Relaxed structures from a DFT study of these cases:
- interstitial H in TiSi2 (Fddd)
- a neutral Si vacancy in TiSi2 (Fddd)
- H trapped at a vacancy of Si in TiSi2 (Fddd)
- a neutral Ti vacancy in TiSi2 (Fddd)
- H trapped at a vacancy of Ti in TiSi2 (Fddd)
- H migration by the interstitial mechanism in TiSi2 (Fddd)

They can include metastable forms, forms that only their symmetry keeps from distorting, and reference structures, such as a clean host or a free molecule. Many lattices were held, and may come from another functional. Learned potentials proposed many of the starting structures, and made any amorphous part.

A supercell (1 H, 64 Si and 32 Ti atoms), relaxed in r2SCAN:
97
Lattice="0 8.2339 8.5237 0 -8.2339 8.5237 9.5627 -8.2339 0" pbc="T T T"
Ti 4.779 -4.115 0
Si 8.367 -8.948 2.129
Ti 8.366 -6.175 2.13
Si 5.974 -4.835 2.129
Si 3.589 -3.397 2.134
Ti 1.194 -2.051 2.132
Si 1.197 0.718 2.131
Si 9.56 -11.002 4.263
Si 7.173 -9.574 4.262
Si 7.165 -6.888 4.257
Si 9.56 -5.461 4.261
Si 4.783 -5.449 4.263
Ti 2.392 -4.104 4.269
Ti 7.171 -4.117 4.261
Si 4.781 -2.772 4.264
Si 2.391 -1.34 4.264
Ti 0 0.002 4.26
Si 2.391 1.345 4.262
Si 8.367 -13.067 6.396
Ti 8.367 -10.291 6.396
Si 5.974 -8.95 6.389
Si 3.594 -7.52 6.401
Si 8.356 -7.521 6.378
Ti 1.194 -6.172 6.398
Ti 5.976 -6.173 6.393
Si 3.587 -4.83 6.396
Si 8.364 -4.833 6.393
Si 1.193 -3.396 6.397
Si 5.978 -3.399 6.394
Ti 3.585 -2.057 6.395
Ti 8.37 -2.057 6.394
Si 1.194 -0.713 6.393
Si 5.978 -0.712 6.39
Si 3.584 0.716 6.394
Ti 1.195 2.06 6.39
Si 1.197 4.834 6.396
Si 7.171 -13.693 8.523
Si 7.17 -11.006 8.526
Si 4.784 -9.574 8.531
Si 9.561 -9.57 8.531
Ti 2.389 -8.233 8.521
Ti 7.167 -8.231 8.516
Si 0.001 -6.892 8.526
Si 4.782 -6.888 8.524
Si 9.532 -6.898 8.492
Si 2.391 -5.456 8.525
Si 7.17 -5.454 8.523
Ti -0.001 -4.117 8.524
Ti 4.783 -4.117 8.524
Ti 9.561 -4.113 8.521
Si 2.393 -2.776 8.526
Si 7.173 -2.774 8.523
Si 4.792 -1.347 8.514
Ti 2.388 0.005 8.524
Ti 7.173 0.001 8.521
Si 4.781 1.343 8.524
Si 2.39 2.784 8.519
Si 2.389 5.46 8.529
Si 0.002 6.896 8.52
Si 8.334 -8.958 10.646
Si 3.623 -0.727 10.632
Si 1.181 0.885 10.599
Si 8.361 -11.639 10.65
Ti 5.978 -10.291 10.659
Si 3.585 -8.947 10.656
Si 5.974 -7.516 10.653
Ti 3.587 -6.175 10.655
Ti 8.373 -6.175 10.654
Si 1.194 -4.842 10.655
Si 5.979 -4.834 10.655
Si 3.594 -3.407 10.656
Si 8.364 -3.394 10.654
Ti 1.199 -2.063 10.662
Ti 5.978 -2.059 10.654
Si 5.979 0.718 10.654
Ti 3.577 2.053 10.658
Si 1.194 3.45 10.661
H 1.366 -0.527 11.677
Si 9.546 -11.031 12.791
Si 7.167 -9.577 12.792
Ti 4.782 -8.23 12.786
Si 7.171 -6.888 12.784
Si 4.784 -5.46 12.786
Si 9.561 -5.442 12.793
Ti 2.39 -4.119 12.786
Ti 7.175 -4.116 12.787
Si 4.804 -2.792 12.794
Si 2.476 -1.421 12.808
Ti 0.001 0.009 12.764
Ti 4.774 0 12.783
Si 2.418 1.393 12.817
Si 8.372 -7.512 14.918
Ti 5.979 -6.178 14.916
Si 3.59 -4.839 14.917
Si 5.984 -3.405 14.923
Ti 3.599 -2.067 14.934
Si 1.207 -0.723 14.899

A supercell (1 H, 64 Si and 32 Ti atoms), relaxed in r2SCAN:
97
Lattice="0 8.2339 8.5237 0 -8.2339 8.5237 9.5627 -8.2339 0" pbc="T T T"
Si 8.368 -8.95 2.131
Ti 8.369 -6.177 2.131
Si 5.976 -4.834 2.13
Si 3.586 -3.4 2.131
Ti 1.196 -2.058 2.13
Si 1.194 0.71 2.132
Si 9.559 -11.008 4.255
Si 7.172 -9.572 4.26
Ti 4.783 -8.233 4.263
Ti 9.562 -8.234 4.264
Si 7.171 -6.89 4.261
Si 4.785 -5.457 4.258
Si 9.562 -5.457 4.264
Ti 2.39 -4.116 4.263
Ti 7.173 -4.117 4.259
Si 4.779 -2.775 4.262
Si 2.386 -1.342 4.263
Ti 4.781 -0.001 4.263
Si 2.389 1.341 4.263
Si 8.367 -13.074 6.392
Ti 8.363 -10.299 6.386
Si 5.975 -8.953 6.393
Si 3.587 -7.525 6.394
Si 8.359 -7.513 6.392
Ti 1.194 -6.18 6.388
Ti 5.974 -6.176 6.392
Si 3.591 -4.844 6.385
Si 8.367 -4.832 6.39
Si 1.186 -3.385 6.384
Si 5.978 -3.4 6.392
Ti 3.585 -2.062 6.389
Ti 8.368 -2.059 6.389
Si 1.188 -0.712 6.398
Si 5.973 -0.717 6.394
Si 3.591 0.722 6.388
Ti 1.195 2.061 6.393
Si 1.195 4.834 6.388
Si 9.559 -15.131 8.522
Si 7.174 -13.695 8.524
Si 7.149 -11.023 8.518
Si 4.776 -9.58 8.524
Si 9.41 -9.559 8.536
Ti 2.388 -8.242 8.523
Ti 7.155 -8.223 8.527
Si 4.782 -6.901 8.526
Si 9.557 -6.89 8.521
Si 2.39 -5.526 8.524
Si 7.172 -5.455 8.523
Ti 0.001 -4.119 8.523
Ti 4.794 -4.134 8.525
Si 2.465 -2.997 8.491
Si 7.175 -2.777 8.522
Si 4.781 -1.348 8.522
Si 9.561 -1.346 8.522
Ti 2.404 0.032 8.522
Ti 7.171 -0.002 8.524
Si 4.792 1.35 8.524
Si 2.39 2.792 8.523
Ti 0 4.116 8.521
Ti 4.779 4.116 8.523
Si 2.389 5.458 8.522
H 1.615 -1.557 8.922
Ti 1.205 -2.066 10.618
Si 8.362 -11.643 10.652
Ti 5.976 -10.291 10.657
Si 3.585 -8.951 10.656
Si 8.347 -8.926 10.673
Si 5.971 -7.511 10.66
Ti 3.588 -6.177 10.66
Ti 8.366 -6.171 10.656
Si 1.194 -4.846 10.658
Si 5.981 -4.837 10.66
Si 3.608 -3.39 10.668
Si 8.367 -3.4 10.652
Ti 5.981 -2.057 10.654
Si 3.604 -0.704 10.662
Si 1.194 0.74 10.662
Si 5.98 0.718 10.656
Ti 3.586 2.06 10.651
Si 1.194 3.405 10.656
Si 9.562 -11.012 12.776
Si 7.167 -9.582 12.792
Si 7.174 -6.889 12.788
Si 4.781 -5.458 12.788
Ti 2.391 -4.12 12.784
Ti 7.175 -4.116 12.787
Si 4.787 -2.769 12.788
Si 2.387 -1.343 12.775
Ti 0.001 0.002 12.786
Si 2.396 1.341 12.787
Si 0 2.778 12.786
Si 8.366 -7.521 14.915
Ti 5.978 -6.176 14.915
Si 3.586 -4.834 14.915
Si 5.972 -3.403 14.914
Ti 3.583 -2.06 14.913
Si 1.195 -0.719 14.913

A supercell (1 H, 63 Si and 32 Ti atoms), relaxed in r2SCAN:
96
Lattice="0 8.2339 8.5237 0 -8.2339 8.5237 9.5627 -8.2339 0" pbc="T T T"
Si 8.363 -8.957 2.129
Ti 8.371 -6.158 2.123
Si 5.972 -4.836 2.127
Si 3.582 -3.397 2.13
Ti 1.19 -2.054 2.136
Si 1.159 0.779 2.153
Si 2.37 1.303 4.245
Si 9.558 -11.04 4.26
Si 7.173 -9.572 4.261
Ti 9.561 -8.273 4.263
Ti 4.793 -8.223 4.265
Si 7.247 -6.844 4.276
Si 4.781 -5.461 4.259
Ti 2.393 -4.12 4.261
Ti 7.148 -4.109 4.26
Si 4.768 -2.768 4.262
Si 2.391 -1.361 4.262
Ti 4.786 -0.003 4.262
H 1.171 2.697 4.599
Si 8.369 -13.068 6.387
Ti 8.374 -10.296 6.389
Si 5.984 -8.953 6.391
Si 3.58 -7.517 6.395
Si 8.393 -7.485 6.374
Ti 1.198 -6.176 6.385
Ti 5.968 -6.186 6.394
Si 3.586 -4.837 6.391
Si 8.354 -4.846 6.41
Si 1.204 -3.398 6.389
Si 5.975 -3.406 6.396
Ti 3.591 -2.055 6.395
Ti 8.367 -2.067 6.385
Si 1.196 -0.713 6.394
Si 5.977 -0.717 6.393
Si 3.576 0.734 6.382
Ti 1.208 2.084 6.38
Si 1.17 4.83 6.381
Si 9.555 -15.123 8.505
Si 7.175 -13.684 8.523
Ti 4.782 -12.349 8.524
Si 7.183 -11.006 8.532
Si 4.782 -9.576 8.526
Ti 2.381 -8.221 8.539
Ti 7.181 -8.226 8.514
Si 4.783 -6.893 8.527
Si 7.184 -5.45 8.514
Si 2.381 -5.45 8.528
Ti 0.001 -4.108 8.505
Ti 4.78 -4.11 8.526
Si 2.395 -2.769 8.525
Si 7.168 -2.771 8.521
Si 0.008 -1.336 8.523
Si 4.781 -1.333 8.526
Si 9.555 -1.336 8.526
Ti 2.392 0.008 8.521
Ti 7.173 0.004 8.525
Si 0.002 1.343 8.533
Si 4.788 1.336 8.527
Si 2.388 2.782 8.521
Ti 0 4.122 8.532
Si 2.387 5.464 8.522
Si 1.202 -4.833 10.62
Si 8.405 -11.676 10.683
Ti 5.979 -10.301 10.658
Si 8.37 -8.961 10.652
Si 3.58 -8.948 10.659
Si 5.985 -7.521 10.654
Ti 3.591 -6.182 10.654
Ti 8.366 -6.172 10.656
Si 5.977 -4.838 10.654
Si 3.586 -3.403 10.655
Si 8.36 -3.398 10.654
Ti 1.2 -2.058 10.661
Ti 5.971 -2.063 10.655
Si 3.589 -0.71 10.659
Si 1.194 0.717 10.656
Si 5.993 0.722 10.666
Ti 3.585 2.06 10.653
Si 1.195 3.401 10.655
Si 9.561 -11.047 12.784
Si 7.176 -9.575 12.78
Si 7.174 -6.898 12.784
Si 4.784 -5.465 12.784
Si 9.561 -5.465 12.783
Ti 2.394 -4.133 12.791
Ti 7.172 -4.121 12.783
Si 4.797 -2.771 12.79
Si 2.391 -1.348 12.79
Ti 0.002 -0.012 12.783
Si 2.39 1.334 12.782
Si 8.366 -7.525 14.908
Ti 5.977 -6.173 14.914
Si 3.603 -4.839 14.92
Si 5.985 -3.39 14.918
Ti 3.587 -2.061 14.916
Si 1.198 -0.725 14.918

A supercell (1 H, 63 Si and 32 Ti atoms), relaxed in r2SCAN:
96
Lattice="0 8.2339 8.5237 0 -8.2339 8.5237 9.5627 -8.2339 0" pbc="T T T"
Si 8.37 -8.954 2.139
Ti 8.386 -6.153 2.147
Si 5.969 -4.832 2.129
Si 3.575 -3.395 2.125
Ti 1.191 -2.068 2.132
Si 1.179 0.74 2.142
Si 7.173 -9.568 4.264
Ti 4.79 -8.225 4.264
Si 7.212 -6.862 4.274
Si 4.774 -5.458 4.258
Ti 2.388 -4.12 4.259
Ti 7.142 -4.114 4.263
Si 0.002 -2.793 4.265
Si 4.762 -2.775 4.263
Si 2.388 -1.331 4.263
Ti 0.001 0 4.277
Ti 4.787 -0.005 4.265
Si 2.397 1.356 4.256
H 0.614 1.784 4.576
Si 8.363 -13.075 6.392
Ti 8.366 -10.303 6.394
Si 5.978 -8.959 6.394
Si 3.576 -7.52 6.391
Si 8.358 -7.496 6.393
Ti 1.194 -6.178 6.388
Ti 5.964 -6.179 6.395
Si 3.578 -4.84 6.392
Si 8.349 -4.835 6.419
Si 1.2 -3.403 6.39
Si 5.971 -3.4 6.397
Ti 3.584 -2.058 6.393
Ti 8.364 -2.062 6.39
Si 1.195 -0.731 6.401
Si 5.975 -0.718 6.394
Si 3.572 0.711 6.386
Ti 1.167 2.05 6.366
Si 1.163 4.788 6.36
Si 9.556 -15.126 8.517
Si 7.175 -13.691 8.533
Ti 9.56 -12.341 8.508
Si 7.175 -11.011 8.534
Si 4.776 -9.582 8.525
Si 9.562 -9.571 8.526
Ti 2.382 -8.23 8.532
Ti 7.17 -8.234 8.524
Si 4.778 -6.897 8.527
Si 7.179 -5.454 8.518
Si 2.376 -5.45 8.53
Ti 4.777 -4.113 8.525
Ti 9.559 -4.112 8.534
Si 2.391 -2.774 8.525
Si 7.167 -2.773 8.524
Si 4.78 -1.339 8.525
Si 9.555 -1.34 8.528
Ti 2.39 -0.002 8.529
Ti 7.173 0 8.529
Si -0.001 1.341 8.528
Si 4.78 1.335 8.526
Si 2.379 2.775 8.51
Ti 4.776 4.111 8.523
Si 2.378 5.457 8.516
Si 1.202 -4.826 10.624
Ti 3.578 2.059 10.648
Si 8.395 -11.67 10.683
Ti 5.975 -10.3 10.661
Si 3.58 -8.958 10.661
Si 8.365 -8.962 10.656
Si 5.979 -7.519 10.658
Ti 3.583 -6.176 10.659
Ti 8.363 -6.174 10.659
Si 5.979 -4.837 10.654
Si 3.585 -3.396 10.652
Si 8.36 -3.397 10.658
Ti 1.196 -2.057 10.659
Ti 5.975 -2.06 10.655
Si 3.589 -0.715 10.661
Si 1.19 0.713 10.659
Si 5.988 0.721 10.664
Si 1.192 3.397 10.654
Si 9.56 -11.079 12.784
Si 7.174 -9.58 12.784
Si 7.173 -6.898 12.789
Si 4.79 -5.457 12.787
Si 9.561 -5.461 12.786
Ti 2.414 -4.111 12.779
Ti 7.169 -4.118 12.788
Si 4.792 -2.768 12.786
Si 2.386 -1.346 12.79
Ti -0.001 -0.018 12.787
Si 2.386 1.333 12.782
Si 8.366 -7.522 14.913
Ti 5.976 -6.177 14.921
Si 3.585 -4.834 14.916
Si 5.977 -3.396 14.921
Ti 3.58 -2.069 14.913
Si 1.193 -0.733 14.92

A supercell (1 H, 64 Si and 31 Ti atoms), relaxed in r2SCAN:
96
Lattice="0 8.2339 8.5237 0 -8.2339 8.5237 9.5627 -8.2339 0" pbc="T T T"
Ti 8.365 -6.135 2.104
Si 5.976 -4.832 2.133
Si 3.59 -3.406 2.132
Ti 1.202 -2.094 2.108
Si 8.468 -8.877 2.223
Si 1.12 0.655 2.203
Si 7.125 -6.914 4.218
Si 2.401 -1.348 4.241
Si 0.004 2.958 4.233
Si 9.561 -11.018 4.254
Si 7.177 -9.575 4.286
Ti 4.801 -8.24 4.259
Si 4.798 -5.463 4.258
Ti 2.392 -4.123 4.261
Ti 7.188 -4.127 4.265
Si 4.771 -2.781 4.26
Ti 4.772 -0.005 4.265
Si 2.467 1.339 4.279
H 0.03 1.455 5.052
Si 8.417 -7.634 6.339
Si 1.125 -0.7 6.345
Si 8.371 -13.081 6.389
Ti 8.369 -10.329 6.418
Si 5.97 -8.961 6.407
Si 3.583 -7.514 6.389
Ti 1.205 -6.184 6.383
Ti 6.011 -6.201 6.383
Si 3.597 -4.841 6.382
Si 8.348 -4.787 6.424
Si 1.196 -3.39 6.384
Si 5.978 -3.391 6.388
Ti 3.568 -2.043 6.385
Ti 8.362 -2.042 6.396
Si 5.985 -0.722 6.397
Si 3.593 0.7 6.408
Ti 1.171 2.077 6.364
Si 1.195 4.852 6.395
Si 7.167 -13.707 8.509
Ti 9.558 -12.353 8.522
Si 7.162 -11.005 8.537
Si 4.781 -9.586 8.527
Ti 2.384 -8.228 8.534
Ti 7.177 -8.235 8.525
Si 0.018 -6.909 8.523
Si 4.789 -6.907 8.517
Si 9.547 -6.916 8.504
Si 2.392 -5.463 8.513
Si 7.18 -5.468 8.527
Ti 4.785 -4.12 8.522
Si 2.384 -2.779 8.522
Si 7.183 -2.769 8.533
Si 0.012 -1.329 8.534
Si 4.782 -1.336 8.527
Si 9.552 -1.324 8.53
Ti 2.38 -0.012 8.514
Ti 7.188 -0.008 8.538
Si 4.779 1.348 8.519
Si 2.386 2.76 8.523
Ti 0.011 4.123 8.532
Ti 4.777 4.11 8.519
Si 2.4 5.467 8.512
Si 3.59 -8.95 10.648
Ti 3.577 -6.195 10.649
Si 1.211 -4.871 10.642
Si 1.197 0.717 10.649
Si 5.967 0.709 10.635
Ti 3.585 2.059 10.65
Si 8.371 -11.614 10.652
Ti 5.982 -10.293 10.657
Si 8.367 -8.95 10.659
Si 5.985 -7.514 10.659
Ti 8.368 -6.184 10.657
Si 5.981 -4.838 10.657
Si 3.592 -3.393 10.658
Si 8.37 -3.393 10.661
Ti 1.205 -2.055 10.659
Ti 5.999 -2.037 10.666
Si 3.58 -0.723 10.653
Si 1.197 3.385 10.655
Si 7.173 -9.578 12.786
Si 7.179 -6.89 12.79
Si 4.775 -5.458 12.781
Ti 2.385 -4.113 12.781
Ti 7.176 -4.123 12.782
Si 4.796 -2.777 12.786
Si 0.002 -2.731 12.792
Si 2.396 -1.338 12.788
Ti 0.003 0.007 12.786
Si 2.393 1.342 12.778
Si 0.001 2.796 12.784
Si 8.366 -7.518 14.919
Ti 5.977 -6.174 14.914
Si 3.583 -4.829 14.908
Si 5.976 -3.406 14.912
Ti 3.587 -2.061 14.914
Si 1.2 -0.715 14.919

A supercell (1 H, 64 Si and 31 Ti atoms), relaxed in r2SCAN:
96
Lattice="0 8.2339 8.5237 0 -8.2339 8.5237 9.5627 -8.2339 0" pbc="T T T"
Ti 8.371 -6.144 2.107
Si 5.981 -4.834 2.133
Si 3.596 -3.408 2.137
Ti 1.207 -2.057 2.138
Si 1.095 0.748 2.149
Si 8.406 -8.869 2.183
H 1.218 -0.656 3.358
Si 7.177 -6.888 4.247
Si 2.507 -1.434 4.235
Si 9.537 -11.092 4.263
Si 7.176 -9.586 4.277
Ti 4.803 -8.233 4.262
Si 4.798 -5.465 4.261
Ti 2.389 -4.123 4.262
Ti 7.176 -4.113 4.265
Si 4.8 -2.8 4.27
Ti 4.756 0.001 4.258
Si 2.43 1.418 4.311
Si 0 2.794 4.266
Si 8.456 -7.588 6.31
Si 1.128 -0.658 6.33
Si 8.368 -13.08 6.389
Ti 8.371 -10.327 6.411
Si 5.991 -8.947 6.393
Si 3.579 -7.514 6.392
Ti 1.203 -6.181 6.384
Ti 5.992 -6.198 6.386
Si 8.368 -4.854 6.386
Si 3.589 -4.848 6.389
Si 1.195 -3.375 6.389
Si 5.984 -3.4 6.394
Ti 8.362 -2.053 6.39
Ti 3.572 -2.044 6.395
Si 5.98 -0.723 6.384
Si 3.59 0.712 6.409
Ti 1.2 2.087 6.416
Si 1.191 4.845 6.398
Si 9.556 -15.143 8.495
Si 7.167 -13.703 8.508
Ti 4.784 -12.352 8.521
Ti 9.558 -12.351 8.521
Si 7.172 -10.998 8.533
Si 4.797 -9.588 8.51
Ti 2.378 -8.226 8.535
Ti 7.182 -8.226 8.511
Si 4.781 -6.903 8.524
Si 9.547 -6.909 8.52
Si 2.379 -5.456 8.525
Si 7.18 -5.461 8.516
Ti 4.777 -4.116 8.522
Si 2.382 -2.775 8.526
Si 7.178 -2.768 8.527
Si 0.018 -1.322 8.52
Si 4.78 -1.329 8.527
Si 9.546 -1.322 8.537
Ti 2.382 -0.001 8.521
Ti 7.174 -0.004 8.519
Si 4.784 1.35 8.523
Si 2.397 2.776 8.535
Ti 0 4.112 8.519
Si 2.394 5.468 8.525
Si 3.638 -8.966 10.616
Si 5.979 0.715 10.645
Si 8.369 -11.624 10.656
Ti 5.981 -10.297 10.653
Si 8.367 -8.95 10.651
Si 5.986 -7.511 10.652
Ti 3.551 -6.215 10.666
Ti 8.36 -6.178 10.656
Si 1.195 -4.824 10.666
Si 5.974 -4.841 10.652
Si 3.59 -3.395 10.661
Si 8.363 -3.377 10.651
Ti 1.201 -2.049 10.662
Ti 5.995 -2.037 10.661
Si 3.579 -0.72 10.66
Si 1.194 0.719 10.654
Ti 3.586 2.06 10.656
Si 1.192 3.393 10.653
Si 9.561 -11.024 12.788
Si 7.176 -9.576 12.78
Si 7.169 -6.892 12.784
Si 9.561 -5.452 12.783
Si 4.771 -5.448 12.782
Ti 2.39 -4.094 12.788
Ti 7.172 -4.127 12.778
Si 4.796 -2.771 12.787
Si 2.39 -1.341 12.793
Ti 0 -0.002 12.783
Si 2.388 1.344 12.779
Si 8.36 -7.522 14.905
Ti 5.978 -6.173 14.912
Si 3.589 -4.831 14.911
Si 5.982 -3.402 14.911
Ti 3.584 -2.062 14.917
Si 1.195 -0.718 14.919
